Relaxed crystal structures

Ca2Ru3Rh3B4 (P6/mmm), relaxed in r2SCAN:
{"group": "P6/mmm", "cell": {"a": 5.546, "c": 5.884}, "sites": [["Ca", "2e", 0, 0, 0.2506], ["B", "4h", "1/3", "2/3", 0.2491], ["Ru", "3f", 0.5, 0, 0], ["Rh", "3g", 0.5, 0, 0.5]]}

KRh3B2 (P6/mmm), relaxed in r2SCAN:
{"group": "P6/mmm", "cell": {"a": 5.706, "c": 2.839}, "sites": [["K", "1a", 0, 0, 0], ["B", "2c", "1/3", "2/3", 0], ["Rh", "3g", 0.5, 0, 0.5]]}

Na2Ru3Rh3B4 (P6/mmm), relaxed in r2SCAN:
{"group": "P6/mmm", "cell": {"a": 5.589, "c": 5.726}, "sites": [["Na", "2e", 0, 0, 0.2573], ["B", "4h", "1/3", "2/3", 0.2537], ["Ru", "3f", 0.5, 0, 0], ["Rh", "3g", 0.5, 0, 0.5]]}

Ca2Ru3Rh3B4 (P6/mmm), relaxed in PBEsol:
{"group": "P6/mmm", "cell": {"a": 5.523, "c": 5.832}, "sites": [["Ca", "2e", 0, 0, 0.2493], ["B", "4h", "1/3", "2/3", 0.2486], ["Ru", "3f", 0.5, 0, 0], ["Rh", "3g", 0.5, 0, 0.5]]}
